Relaxed crystal structures

K2RhN2 (P-3m1), relaxed in r2SCAN:
{"group": "P-3m1", "cell": {"a": 5.149, "c": 4.925}, "sites": [["K", "2d", "1/3", "2/3", 0.2924], ["Rh", "1a", 0, 0, 0], ["N", "2c", 0, 0, 0.3763]]}

Li2CrN2 (P-3m1), relaxed in r2SCAN:
{"group": "P-3m1", "cell": {"a": 3.009, "c": 5.31}, "sites": [["Cr", "1a", 0, 0, 0], ["Li", "2d", "1/3", "2/3", 0.6385], ["N", "2d", "1/3", "2/3", 0.2058]]}

Na2BN2 (Immm), relaxed in r2SCAN:
{"group": "Immm", "cell": {"a": 4.145, "b": 4.615, "c": 9.31}, "sites": [["Na", "4i", 0, 0, 0.276], ["B", "2b", 0, 0.5, 0.5], ["N", "4j", 0.5, 0, 0.1434]]}

Li2MnN2 (P-4m2), relaxed in r2SCAN:
{"group": "P-4m2", "cell": {"a": 3.099, "c": 4.727}, "sites": [["Mn", "1a", 0, 0, 0], ["Li", "1c", 0.5, 0.5, 0.5], ["Li", "1d", 0, 0, 0.5], ["N", "2g", 0, 0.5, 0.2242]]}

Li2CrN2 (P-4m2), relaxed in r2SCAN:
{"group": "P-4m2", "cell": {"a": 3.12, "c": 4.744}, "sites": [["Cr", "1a", 0, 0, 0], ["Li", "1c", 0.5, 0.5, 0.5], ["Li", "1d", 0, 0, 0.5], ["N", "2g", 0, 0.5, 0.2243]]}
